Relaxed crystal structures

Ta5Si3 (I4/mcm), relaxed in PBEsol:
{"group": "I4/mcm", "cell": {"a": 9.922, "c": 5.068}, "sites": [["Ta", "4b", 0, 0.5, 0.25], ["Ta", "16k", 0.0751, 0.2201, 0], ["Si", "4a", 0, 0, 0.25], ["Si", "8h", 0.1655, 0.6655, 0]]}
